Relaxed structures from a DFT study of an adlayer of atomic Si on Si/Ti-terminated Ti5Si3(0001)

They can include metastable forms and reference structures, such as a clean host or a free molecule. Learned potentials proposed many of the starting structures, and made any amorphous part.

A slab (Si37Ti54, net moment 2.7 μB), relaxed in rev-vdW-DF2 with the first 48 atoms held:
91
Lattice="12.894 0 0 -6.447 11.1665 0 0 0 25" pbc="T T F"
Si 6.447 0.807 6
Si 2.525 1.458 6
Si 10.369 1.458 6
Ti 0 1.858 6
Ti 4.838 2.793 6
Ti 8.056 2.793 6
Si 0 4.529 6
Si 3.922 5.18 6
Si 8.972 5.18 6
Ti 6.447 5.58 6
Ti -1.609 6.515 6
Ti 1.609 6.515 6
Si 6.447 8.251 6
Si -2.525 8.902 6
Si 2.525 8.902 6
Ti 0 9.303 6
Ti -4.838 10.237 6
Ti 4.838 10.237 6
Ti 4.298 0 7.276
Ti 8.596 0 7.276
Ti -2.149 3.722 7.276
Ti 2.149 3.722 7.276
Ti -4.298 7.444 7.276
Ti 4.298 7.444 7.276
Ti 1.609 0.929 8.552
Ti 11.285 0.929 8.552
Ti 6.447 1.864 8.552
Si 3.922 2.264 8.552
Si 8.972 2.264 8.552
Si 0 2.915 8.552
Ti 4.838 4.651 8.552
Ti 8.056 4.651 8.552
Ti 0 5.586 8.552
Si -2.525 5.987 8.552
Si 2.525 5.987 8.552
Si 6.447 6.637 8.552
Ti -1.609 8.373 8.552
Ti 1.609 8.373 8.552
Ti 6.447 9.308 8.552
Si -3.922 9.709 8.552
Si 3.922 9.709 8.552
Si 0 10.36 8.552
Ti 4.298 0 9.829
Ti 8.596 0 9.829
Ti -2.149 3.722 9.829
Ti 2.149 3.722 9.829
Ti -4.298 7.444 9.829
Ti 4.298 7.444 9.829
Ti 4.866 2.808 11.026
Ti 6.448 5.548 11.026
Si 6.443 0.772 11.09
Si 2.566 1.478 11.123
Si 10.338 1.476 11.093
Ti 0.005 1.818 11.083
Ti 8.015 2.817 11.103
Si -0.007 4.487 11.104
Si 3.898 5.194 11.14
Si 9.001 5.201 11.091
Ti -1.576 6.523 11.076
Ti 1.585 6.529 11.091
Si 6.45 8.205 11.122
Si -2.529 8.905 11.057
Si 2.557 8.928 11.104
Ti 0.01 9.271 11.077
Ti -4.854 10.247 11.083
Ti 4.875 10.254 11.083
Ti 2.126 3.739 12.54
Ti -4.236 7.501 12.521
Ti 4.272 7.456 12.54
Ti -2.166 11.085 12.521
Ti 8.594 0.056 12.553
Ti 10.696 3.694 12.553
Ti 1.573 0.919 13.468
Ti 11.238 0.956 13.49
Ti 6.337 1.721 13.529
Ti 5.062 4.522 13.509
Ti 8.124 4.818 13.528
Ti 0.043 5.559 13.481
Ti 1.655 8.35 13.48
Ti -1.62 8.38 13.463
Ti 6.438 9.345 13.467
Si 3.872 2.228 13.553
Si 6.454 6.699 13.553
Si -0.018 2.885 13.667
Si -2.435 6.019 13.662
Si 2.542 5.977 13.693
Si -3.976 9.74 13.735
Si 3.94 9.74 13.667
Si 0.018 10.264 13.665
Si 8.849 2.335 13.777
Si 7.015 3.394 15.142

A slab (Si37Ti54, net moment 1.6 μB), relaxed in rev-vdW-DF2 with the first 48 atoms held:
91
Lattice="12.894 0 0 -6.447 11.1665 0 0 0 25" pbc="T T F"
Si 6.447 0.807 6
Si 2.525 1.458 6
Si 10.369 1.458 6
Ti 0 1.858 6
Ti 4.838 2.793 6
Ti 8.056 2.793 6
Si 0 4.529 6
Si 3.922 5.18 6
Si 8.972 5.18 6
Ti 6.447 5.58 6
Ti -1.609 6.515 6
Ti 1.609 6.515 6
Si 6.447 8.251 6
Si -2.525 8.902 6
Si 2.525 8.902 6
Ti 0 9.303 6
Ti -4.838 10.237 6
Ti 4.838 10.237 6
Ti 4.298 0 7.276
Ti 8.596 0 7.276
Ti -2.149 3.722 7.276
Ti 2.149 3.722 7.276
Ti -4.298 7.444 7.276
Ti 4.298 7.444 7.276
Ti 1.609 0.929 8.552
Ti 11.285 0.929 8.552
Ti 6.447 1.864 8.552
Si 3.922 2.264 8.552
Si 8.972 2.264 8.552
Si 0 2.915 8.552
Ti 4.838 4.651 8.552
Ti 8.056 4.651 8.552
Ti 0 5.586 8.552
Si -2.525 5.987 8.552
Si 2.525 5.987 8.552
Si 6.447 6.637 8.552
Ti -1.609 8.373 8.552
Ti 1.609 8.373 8.552
Ti 6.447 9.308 8.552
Si -3.922 9.709 8.552
Si 3.922 9.709 8.552
Si 0 10.36 8.552
Ti 4.298 0 9.829
Ti 8.596 0 9.829
Ti -2.149 3.722 9.829
Ti 2.149 3.722 9.829
Ti -4.298 7.444 9.829
Ti 4.298 7.444 9.829
Si 6.451 0.779 11.104
Si 2.546 1.475 11.104
Si 10.344 1.454 11.073
Ti -0.009 1.848 11.118
Ti 4.856 2.808 11.084
Ti 8.051 2.806 11.118
Si 0.016 4.51 11.073
Si 3.877 5.198 11.104
Si 8.98 5.203 11.072
Ti 6.434 5.536 11.09
Ti -1.597 6.513 11.118
Ti 1.577 6.549 11.089
Si 6.454 8.204 11.105
Si -2.552 8.913 11.104
Si 2.562 8.932 11.104
Ti 0.003 9.279 11.083
Ti -4.861 10.247 11.082
Ti 4.882 10.249 11.09
Ti -2.148 3.723 12.336
Ti 4.298 0.002 12.544
Ti 4.299 7.445 12.545
Ti 8.611 0.03 12.558
Ti 2.118 3.718 12.558
Ti -4.278 7.417 12.558
Ti 1.597 0.911 13.479
Ti 11.248 0.935 13.476
Ti 6.438 1.884 13.479
Ti 4.825 4.656 13.475
Ti 8.083 4.683 13.477
Ti 0.015 5.55 13.476
Ti -1.588 8.374 13.479
Ti 1.621 8.384 13.475
Ti 6.452 9.296 13.476
Si 3.941 2.28 13.671
Si 8.948 2.301 13.726
Si -0.018 2.877 13.726
Si -2.48 5.991 13.728
Si 2.498 6.007 13.666
Si 6.444 6.603 13.668
Si -3.942 9.717 13.665
Si 3.954 9.723 13.668
Si 0.004 10.338 13.666
Si -2.147 3.722 14.921

A slab (Si39Ti54, net moment 1.3 μB), relaxed in rev-vdW-DF2 with the first 48 atoms held:
93
Lattice="12.894 0 0 -6.447 11.1665 0 0 0 25" pbc="T T F"
Si 6.447 0.807 6
Si 2.525 1.458 6
Si 10.369 1.458 6
Ti 0 1.858 6
Ti 4.838 2.793 6
Ti 8.056 2.793 6
Si 0 4.529 6
Si 3.922 5.18 6
Si 8.972 5.18 6
Ti 6.447 5.58 6
Ti -1.609 6.515 6
Ti 1.609 6.515 6
Si 6.447 8.251 6
Si -2.525 8.902 6
Si 2.525 8.902 6
Ti 0 9.303 6
Ti -4.838 10.237 6
Ti 4.838 10.237 6
Ti 4.298 0 7.276
Ti 8.596 0 7.276
Ti -2.149 3.722 7.276
Ti 2.149 3.722 7.276
Ti -4.298 7.444 7.276
Ti 4.298 7.444 7.276
Ti 1.609 0.929 8.552
Ti 11.285 0.929 8.552
Ti 6.447 1.864 8.552
Si 3.922 2.264 8.552
Si 8.972 2.264 8.552
Si 0 2.915 8.552
Ti 4.838 4.651 8.552
Ti 8.056 4.651 8.552
Ti 0 5.586 8.552
Si -2.525 5.987 8.552
Si 2.525 5.987 8.552
Si 6.447 6.637 8.552
Ti -1.609 8.373 8.552
Ti 1.609 8.373 8.552
Ti 6.447 9.308 8.552
Si -3.922 9.709 8.552
Si 3.922 9.709 8.552
Si 0 10.36 8.552
Ti 4.298 0 9.829
Ti 8.596 0 9.829
Ti -2.149 3.722 9.829
Ti 2.149 3.722 9.829
Ti -4.298 7.444 9.829
Ti 4.298 7.444 9.829
Ti -0.003 1.822 11.025
Ti 8.031 2.796 11.021
Ti 6.442 5.544 11.027
Ti -1.603 6.518 11.042
Ti -0.008 9.26 11.02
Ti -4.865 10.245 11.037
Si 6.458 0.753 11.128
Si 2.541 1.478 11.135
Si 10.349 1.468 11.08
Ti 4.875 2.811 11.106
Si 0.004 4.482 11.117
Si 3.891 5.209 11.103
Si 8.982 5.179 11.133
Ti 1.563 6.532 11.092
Si 6.442 8.205 11.113
Si 2.535 8.909 11.064
Ti 4.87 10.25 11.093
Si -2.56 8.929 11.193
Ti 10.717 3.702 12.495
Ti 8.594 7.393 12.515
Ti 4.232 7.524 12.547
Ti 2.256 11.116 12.513
Ti 4.29 0.099 12.551
Ti 2.202 3.741 12.566
Ti 1.437 0.77 13.547
Ti 11.264 1.067 13.511
Ti 6.515 1.754 13.542
Ti 7.798 4.511 13.508
Ti -0.128 5.489 13.53
Ti -1.407 8.205 13.532
Ti 6.597 9.216 13.522
Si -0.01 10.346 13.535
Si 8.954 2.264 13.593
Si 0.031 2.907 13.565
Ti 4.708 4.817 13.558
Si -2.608 5.926 13.622
Si 6.422 6.635 13.573
Ti 1.703 8.55 13.551
Si -3.799 9.645 13.566
Si 3.987 2.329 13.801
Si 2.385 6.076 13.754
Si 4.094 9.794 13.813
Si 5.809 3.397 15.171
Si 0.593 7.125 15.162
Si 5.91 10.844 15.174

A slab (Si39Ti54, net moment 1.3 μB), relaxed in rev-vdW-DF2 with the first 48 atoms held:
93
Lattice="12.894 0 0 -6.447 11.1665 0 0 0 25" pbc="T T F"
Si 6.447 0.807 6
Si 2.525 1.458 6
Si 10.369 1.458 6
Ti 0 1.858 6
Ti 4.838 2.793 6
Ti 8.056 2.793 6
Si 0 4.529 6
Si 3.922 5.18 6
Si 8.972 5.18 6
Ti 6.447 5.58 6
Ti -1.609 6.515 6
Ti 1.609 6.515 6
Si 6.447 8.251 6
Si -2.525 8.902 6
Si 2.525 8.902 6
Ti 0 9.303 6
Ti -4.838 10.237 6
Ti 4.838 10.237 6
Ti 4.298 0 7.276
Ti 8.596 0 7.276
Ti -2.149 3.722 7.276
Ti 2.149 3.722 7.276
Ti -4.298 7.444 7.276
Ti 4.298 7.444 7.276
Ti 1.609 0.929 8.552
Ti 11.285 0.929 8.552
Ti 6.447 1.864 8.552
Si 3.922 2.264 8.552
Si 8.972 2.264 8.552
Si 0 2.915 8.552
Ti 4.838 4.651 8.552
Ti 8.056 4.651 8.552
Ti 0 5.586 8.552
Si -2.525 5.987 8.552
Si 2.525 5.987 8.552
Si 6.447 6.637 8.552
Ti -1.609 8.373 8.552
Ti 1.609 8.373 8.552
Ti 6.447 9.308 8.552
Si -3.922 9.709 8.552
Si 3.922 9.709 8.552
Si 0 10.36 8.552
Ti 4.298 0 9.829
Ti 8.596 0 9.829
Ti -2.149 3.722 9.829
Ti 2.149 3.722 9.829
Ti -4.298 7.444 9.829
Ti 4.298 7.444 9.829
Ti 0.003 1.831 11.041
Ti 4.859 2.809 11.042
Ti 6.442 5.559 11.023
Ti -1.59 6.522 11.022
Ti 1.584 6.526 11.041
Ti -4.854 10.252 11.022
Si 6.453 0.77 11.094
Si 10.334 1.47 11.093
Ti 8.014 2.814 11.101
Si 8.985 5.195 11.078
Si 6.453 8.231 11.077
Si -2.547 8.906 11.078
Si 2.552 8.925 11.093
Ti 0.002 9.254 11.1
Ti 4.878 10.263 11.101
Si 2.565 1.469 11.184
Si -0.011 4.488 11.184
Si 3.892 5.209 11.187
Ti 2.148 3.721 12.536
Ti 10.637 3.71 12.522
Ti 8.595 7.442 12.477
Ti 4.342 7.543 12.52
Ti -2.086 11.079 12.521
Ti 8.595 -0.001 12.579
Ti 1.35 0.847 13.526
Ti 5.034 4.468 13.528
Ti 8.086 4.777 13.518
Ti 0.059 5.849 13.526
Ti -1.735 8.336 13.518
Ti 6.539 9.216 13.52
Ti 11.196 1.141 13.557
Ti 6.304 1.681 13.56
Si 3.823 2.174 13.573
Si -0.029 3.044 13.574
Si 2.652 5.945 13.572
Si -2.492 5.983 13.592
Si 6.426 6.609 13.593
Ti 1.837 8.341 13.558
Si -3.937 9.737 13.589
Si 8.809 2.322 13.779
Si 4.051 9.819 13.78
Si 0.03 10.191 13.781
Si 6.999 3.349 15.16
Si 0.045 8.11 15.158
Si 5.847 10.872 15.159

A slab (Si39Ti54, net moment 1.2 μB), relaxed in rev-vdW-DF2 with the first 48 atoms held:
93
Lattice="12.894 0 0 -6.447 11.1665 0 0 0 25" pbc="T T F"
Si 6.447 0.807 6
Si 2.525 1.458 6
Si 10.369 1.458 6
Ti 0 1.858 6
Ti 4.838 2.793 6
Ti 8.056 2.793 6
Si 0 4.529 6
Si 3.922 5.18 6
Si 8.972 5.18 6
Ti 6.447 5.58 6
Ti -1.609 6.515 6
Ti 1.609 6.515 6
Si 6.447 8.251 6
Si -2.525 8.902 6
Si 2.525 8.902 6
Ti 0 9.303 6
Ti -4.838 10.237 6
Ti 4.838 10.237 6
Ti 4.298 0 7.276
Ti 8.596 0 7.276
Ti -2.149 3.722 7.276
Ti 2.149 3.722 7.276
Ti -4.298 7.444 7.276
Ti 4.298 7.444 7.276
Ti 1.609 0.929 8.552
Ti 11.285 0.929 8.552
Ti 6.447 1.864 8.552
Si 3.922 2.264 8.552
Si 8.972 2.264 8.552
Si 0 2.915 8.552
Ti 4.838 4.651 8.552
Ti 8.056 4.651 8.552
Ti 0 5.586 8.552
Si -2.525 5.987 8.552
Si 2.525 5.987 8.552
Si 6.447 6.637 8.552
Ti -1.609 8.373 8.552
Ti 1.609 8.373 8.552
Ti 6.447 9.308 8.552
Si -3.922 9.709 8.552
Si 3.922 9.709 8.552
Si 0 10.36 8.552
Ti 4.298 0 9.829
Ti 8.596 0 9.829
Ti -2.149 3.722 9.829
Ti 2.149 3.722 9.829
Ti -4.298 7.444 9.829
Ti 4.298 7.444 9.829
Ti 0.008 1.816 11.02
Ti 4.865 2.802 11.038
Ti 6.449 5.544 11.026
Ti -1.585 6.519 11.023
Ti 0.004 9.266 11.028
Ti -4.845 10.241 11.041
Si 6.452 0.76 11.113
Si 10.359 1.466 11.065
Ti 8.023 2.805 11.092
Si -0.012 4.476 11.128
Si 3.905 5.201 11.136
Si 8.99 5.19 11.077
Ti 1.573 6.532 11.105
Si 6.443 8.205 11.116
Si -2.537 8.904 11.135
Si 2.555 8.931 11.101
Ti 4.883 10.254 11.093
Si 2.559 1.484 11.192
Ti 8.663 0.079 12.547
Ti 10.636 3.675 12.513
Ti -4.27 7.423 12.495
Ti -2.147 11.12 12.516
Ti 2.158 3.82 12.55
Ti 4.245 7.467 12.564
Ti 1.408 0.764 13.531
Ti 6.296 1.773 13.524
Si 0.009 2.904 13.534
Ti 5.009 4.496 13.547
Ti 8.076 4.791 13.511
Ti -0.066 5.482 13.54
Ti -1.354 8.236 13.509
Ti 6.574 9.213 13.529
Ti 11.191 1.109 13.552
Si 3.799 2.203 13.57
Si -2.506 5.989 13.597
Si 6.415 6.631 13.564
Ti 1.739 8.539 13.557
Si -3.838 9.649 13.618
Si 0.025 10.358 13.571
Si 8.8 2.35 13.81
Si 2.459 6.052 13.798
Si 4.064 9.8 13.756
Si 6.984 3.402 15.175
Si 0.638 7.122 15.174
Si 5.856 10.85 15.161

A slab (Si42Ti54, net moment 1.1 μB), relaxed in rev-vdW-DF2 with the first 48 atoms held:
96
Lattice="12.894 0 0 -6.447 11.1665 0 0 0 25" pbc="T T F"
Si 6.447 0.807 6
Si 2.525 1.458 6
Si 10.369 1.458 6
Ti 0 1.858 6
Ti 4.838 2.793 6
Ti 8.056 2.793 6
Si 0 4.529 6
Si 3.922 5.18 6
Si 8.972 5.18 6
Ti 6.447 5.58 6
Ti -1.609 6.515 6
Ti 1.609 6.515 6
Si 6.447 8.251 6
Si -2.525 8.902 6
Si 2.525 8.902 6
Ti 0 9.303 6
Ti -4.838 10.237 6
Ti 4.838 10.237 6
Ti 4.298 0 7.276
Ti 8.596 0 7.276
Ti -2.149 3.722 7.276
Ti 2.149 3.722 7.276
Ti -4.298 7.444 7.276
Ti 4.298 7.444 7.276
Ti 1.609 0.929 8.552
Ti 11.285 0.929 8.552
Ti 6.447 1.864 8.552
Si 3.922 2.264 8.552
Si 8.972 2.264 8.552
Si 0 2.915 8.552
Ti 4.838 4.651 8.552
Ti 8.056 4.651 8.552
Ti 0 5.586 8.552
Si -2.525 5.987 8.552
Si 2.525 5.987 8.552
Si 6.447 6.637 8.552
Ti -1.609 8.373 8.552
Ti 1.609 8.373 8.552
Ti 6.447 9.308 8.552
Si -3.922 9.709 8.552
Si 3.922 9.709 8.552
Si 0 10.36 8.552
Ti 4.298 0 9.829
Ti 8.596 0 9.829
Ti -2.149 3.722 9.829
Ti 2.149 3.722 9.829
Ti -4.298 7.444 9.829
Ti 4.298 7.444 9.829
Ti -0.014 1.845 11.034
Ti 8.035 2.801 11.031
Si 8.993 5.192 11.028
Ti 1.565 6.522 11.028
Ti -0.024 9.274 11.042
Ti -4.908 10.254 11.024
Si 2.526 1.468 11.103
Si 10.333 1.474 11.108
Ti 4.863 2.801 11.085
Si -0.002 4.496 11.104
Ti 6.438 5.526 11.051
Ti -1.588 6.543 11.115
Si 6.443 8.203 11.114
Si -2.576 8.932 11.124
Si 2.523 8.901 11.109
Ti 4.86 10.24 11.114
Si 6.465 0.764 11.16
Si 3.87 5.205 11.153
Ti 4.31 0.086 12.499
Ti 2.139 3.666 12.526
Ti -2.168 3.777 12.51
Ti 8.614 7.361 12.525
Ti 4.253 7.532 12.545
Ti 2.223 11.081 12.556
Ti 8.068 4.548 13.352
Si -3.926 9.774 13.395
Ti 1.432 0.859 13.526
Ti 11.233 0.986 13.498
Ti 6.413 1.981 13.538
Ti 1.369 8.244 13.51
Si 8.964 2.233 13.584
Si -0.038 2.901 13.609
Ti 4.766 4.586 13.579
Ti 0.079 5.483 13.551
Si 2.541 5.966 13.561
Si 6.35 6.539 13.555
Ti -1.664 8.524 13.56
Ti 6.509 9.196 13.58
Si 0.006 10.447 13.588
Si 3.873 2.245 13.72
Si -2.436 5.98 13.774
Si 4.001 9.718 13.816
Si 8.203 6.403 15.119
Si -0.608 7.107 15.219
Si 6.437 4.83 15.424
Si -3.568 8.433 15.389
Si 5.748 10.925 15.383
Si -4.91 10.407 15.594

A slab (Si42Ti54, net moment 1.2 μB), relaxed in rev-vdW-DF2 with the first 48 atoms held:
96
Lattice="12.894 0 0 -6.447 11.1665 0 0 0 25" pbc="T T F"
Si 6.447 0.807 6
Si 2.525 1.458 6
Si 10.369 1.458 6
Ti 0 1.858 6
Ti 4.838 2.793 6
Ti 8.056 2.793 6
Si 0 4.529 6
Si 3.922 5.18 6
Si 8.972 5.18 6
Ti 6.447 5.58 6
Ti -1.609 6.515 6
Ti 1.609 6.515 6
Si 6.447 8.251 6
Si -2.525 8.902 6
Si 2.525 8.902 6
Ti 0 9.303 6
Ti -4.838 10.237 6
Ti 4.838 10.237 6
Ti 4.298 0 7.276
Ti 8.596 0 7.276
Ti -2.149 3.722 7.276
Ti 2.149 3.722 7.276
Ti -4.298 7.444 7.276
Ti 4.298 7.444 7.276
Ti 1.609 0.929 8.552
Ti 11.285 0.929 8.552
Ti 6.447 1.864 8.552
Si 3.922 2.264 8.552
Si 8.972 2.264 8.552
Si 0 2.915 8.552
Ti 4.838 4.651 8.552
Ti 8.056 4.651 8.552
Ti 0 5.586 8.552
Si -2.525 5.987 8.552
Si 2.525 5.987 8.552
Si 6.447 6.637 8.552
Ti -1.609 8.373 8.552
Ti 1.609 8.373 8.552
Ti 6.447 9.308 8.552
Si -3.922 9.709 8.552
Si 3.922 9.709 8.552
Si 0 10.36 8.552
Ti 4.298 0 9.829
Ti 8.596 0 9.829
Ti -2.149 3.722 9.829
Ti 2.149 3.722 9.829
Ti -4.298 7.444 9.829
Ti 4.298 7.444 9.829
Ti 4.863 2.809 11.039
Ti 8.041 2.81 11.021
Ti -4.887 10.257 11.039
Si 6.479 0.794 11.113
Si 10.337 1.474 11.116
Ti 0.002 1.871 11.052
Si -0.005 4.524 11.144
Si 3.878 5.199 11.111
Si 8.984 5.187 11.054
Ti 6.433 5.528 11.082
Ti -1.607 6.534 11.059
Ti 1.577 6.536 11.055
Si 6.437 8.224 11.069
Si -2.573 8.929 11.087
Si 2.568 8.908 11.122
Ti -0.001 9.273 11.097
Ti 4.877 10.261 11.097
Si 2.562 1.48 11.187
Ti 4.45 0.002 12.496
Ti -2.15 3.741 12.492
Ti 2.101 3.747 12.53
Ti 8.5 7.386 12.492
Ti 4.374 7.442 12.56
Ti 2.167 11.102 12.568
Ti -1.639 8.42 13.442
Si -3.84 9.791 13.399
Ti 11.3 1.021 13.505
Ti 6.408 2.097 13.524
Ti 8.168 4.572 13.472
Ti 1.386 0.839 13.554
Si 3.812 2.186 13.563
Si 8.977 2.224 13.575
Si -0.019 3.013 13.636
Ti 4.646 4.57 13.551
Ti -0.028 5.836 13.565
Si -2.535 6.008 13.571
Si 2.502 6.01 13.606
Ti 1.76 8.402 13.581
Ti 6.582 9.104 13.59
Si 6.402 6.407 13.742
Si 4.078 9.735 13.741
Si 0.033 10.328 13.79
Si -3.94 8.028 15.017
Si 6.451 4.362 15.166
Si 0.076 8.228 15.341
Si 5.867 10.878 15.305
Si -4.795 10.242 15.652
Si -1.883 7.007 15.78

A slab (Si42Ti54, net moment 1.9 μB), relaxed in rev-vdW-DF2 with the first 48 atoms held:
96
Lattice="12.894 0 0 -6.447 11.1665 0 0 0 25" pbc="T T F"
Si 6.447 0.807 6
Si 2.525 1.458 6
Si 10.369 1.458 6
Ti 0 1.858 6
Ti 4.838 2.793 6
Ti 8.056 2.793 6
Si 0 4.529 6
Si 3.922 5.18 6
Si 8.972 5.18 6
Ti 6.447 5.58 6
Ti -1.609 6.515 6
Ti 1.609 6.515 6
Si 6.447 8.251 6
Si -2.525 8.902 6
Si 2.525 8.902 6
Ti 0 9.303 6
Ti -4.838 10.237 6
Ti 4.838 10.237 6
Ti 4.298 0 7.276
Ti 8.596 0 7.276
Ti -2.149 3.722 7.276
Ti 2.149 3.722 7.276
Ti -4.298 7.444 7.276
Ti 4.298 7.444 7.276
Ti 1.609 0.929 8.552
Ti 11.285 0.929 8.552
Ti 6.447 1.864 8.552
Si 3.922 2.264 8.552
Si 8.972 2.264 8.552
Si 0 2.915 8.552
Ti 4.838 4.651 8.552
Ti 8.056 4.651 8.552
Ti 0 5.586 8.552
Si -2.525 5.987 8.552
Si 2.525 5.987 8.552
Si 6.447 6.637 8.552
Ti -1.609 8.373 8.552
Ti 1.609 8.373 8.552
Ti 6.447 9.308 8.552
Si -3.922 9.709 8.552
Si 3.922 9.709 8.552
Si 0 10.36 8.552
Ti 4.298 0 9.829
Ti 8.596 0 9.829
Ti -2.149 3.722 9.829
Ti 2.149 3.722 9.829
Ti -4.298 7.444 9.829
Ti 4.298 7.444 9.829
Si 2.569 1.459 11.042
Ti 1.504 6.574 10.986
Ti -4.845 10.241 11.025
Si 6.441 0.817 11.055
Si 10.344 1.479 11.075
Ti 0.007 1.814 11.119
Ti 4.853 2.84 11.102
Ti 8.04 2.814 11.068
Si -0.018 4.494 11.087
Si 9.003 5.192 11.119
Ti 6.429 5.555 11.147
Ti -1.595 6.533 11.069
Si 6.448 8.229 11.129
Si 2.547 8.931 11.091
Ti -0.007 9.309 11.072
Ti 4.863 10.257 11.062
Si 3.858 5.22 11.172
Si -2.561 8.924 11.17
Ti 4.381 0.035 12.528
Ti 8.524 0.065 12.491
Ti 2.089 3.629 12.456
Ti 8.566 7.406 12.544
Ti 4.302 7.493 12.547
Ti -2.096 3.677 12.559
Si 2.39 5.973 13.287
Ti 1.744 0.873 13.429
Ti 6.454 1.933 13.441
Ti 11.178 0.959 13.508
Ti 7.986 4.664 13.478
Ti -1.491 8.311 13.519
Ti 1.622 8.4 13.493
Ti 6.496 9.547 13.496
Si -3.804 9.66 13.545
Si 3.873 9.803 13.544
Ti -0.074 5.479 13.551
Si -2.545 5.964 13.634
Si 3.973 2.295 13.68
Si 8.921 2.323 13.673
Ti 4.687 4.743 13.675
Si 0.023 10.352 13.704
Si 0.014 2.785 13.79
Si 6.452 6.659 13.782
Si 2.044 4.196 15.096
Si 5.087 8.35 15.24
Si 0.252 0.54 15.307
Si 3.549 6.63 15.26
Si 1.132 6.747 15.384
Si 4.656 10.69 15.716

A slab (Si42Ti54, net moment 1.2 μB), relaxed in rev-vdW-DF2 with the first 48 atoms held:
96
Lattice="12.894 0 0 -6.447 11.1665 0 0 0 25" pbc="T T F"
Si 6.447 0.807 6
Si 2.525 1.458 6
Si 10.369 1.458 6
Ti 0 1.858 6
Ti 4.838 2.793 6
Ti 8.056 2.793 6
Si 0 4.529 6
Si 3.922 5.18 6
Si 8.972 5.18 6
Ti 6.447 5.58 6
Ti -1.609 6.515 6
Ti 1.609 6.515 6
Si 6.447 8.251 6
Si -2.525 8.902 6
Si 2.525 8.902 6
Ti 0 9.303 6
Ti -4.838 10.237 6
Ti 4.838 10.237 6
Ti 4.298 0 7.276
Ti 8.596 0 7.276
Ti -2.149 3.722 7.276
Ti 2.149 3.722 7.276
Ti -4.298 7.444 7.276
Ti 4.298 7.444 7.276
Ti 1.609 0.929 8.552
Ti 11.285 0.929 8.552
Ti 6.447 1.864 8.552
Si 3.922 2.264 8.552
Si 8.972 2.264 8.552
Si 0 2.915 8.552
Ti 4.838 4.651 8.552
Ti 8.056 4.651 8.552
Ti 0 5.586 8.552
Si -2.525 5.987 8.552
Si 2.525 5.987 8.552
Si 6.447 6.637 8.552
Ti -1.609 8.373 8.552
Ti 1.609 8.373 8.552
Ti 6.447 9.308 8.552
Si -3.922 9.709 8.552
Si 3.922 9.709 8.552
Si 0 10.36 8.552
Ti 4.298 0 9.829
Ti 8.596 0 9.829
Ti -2.149 3.722 9.829
Ti 2.149 3.722 9.829
Ti -4.298 7.444 9.829
Ti 4.298 7.444 9.829
Ti 4.858 2.805 11.043
Ti 6.438 5.541 11.009
Si 6.47 0.783 11.084
Si 10.349 1.466 11.097
Ti 0.01 1.847 11.058
Ti 8.025 2.816 11.105
Si 8.981 5.187 11.069
Ti -1.6 6.52 11.052
Ti 1.585 6.525 11.066
Si 6.442 8.21 11.068
Si -2.544 8.915 11.055
Si 2.557 8.927 11.109
Ti 0.007 9.27 11.084
Ti -4.866 10.236 11.051
Ti 4.884 10.252 11.093
Si 2.562 1.472 11.187
Si -0.007 4.49 11.204
Si 3.886 5.201 11.175
Ti 8.594 7.436 12.437
Ti 10.644 3.683 12.526
Ti 4.313 7.516 12.525
Ti -2.03 11.122 12.477
Ti 8.623 0.026 12.578
Ti 2.151 3.722 12.552
Ti -1.619 8.381 13.425
Ti 6.329 1.725 13.547
Ti 5.033 4.471 13.532
Ti 8.094 4.798 13.535
Si -2.481 5.99 13.534
Si 6.39 6.599 13.519
Ti 6.54 9.209 13.497
Si -3.851 9.77 13.463
Ti 1.39 0.833 13.573
Ti 11.25 1.063 13.555
Si 3.835 2.177 13.579
Si -0.024 3.031 13.588
Ti 0.036 5.816 13.596
Si 2.627 5.947 13.604
Ti 1.782 8.348 13.561
Si 4.043 9.776 13.742
Si 0.053 10.25 13.744
Si 8.838 2.329 13.807
Si -3.951 7.865 14.996
Si 7.021 3.374 15.18
Si 0.127 8.181 15.332
Si 5.856 10.899 15.321
Si -1.822 6.971 15.741
Si -4.857 10.126 15.682
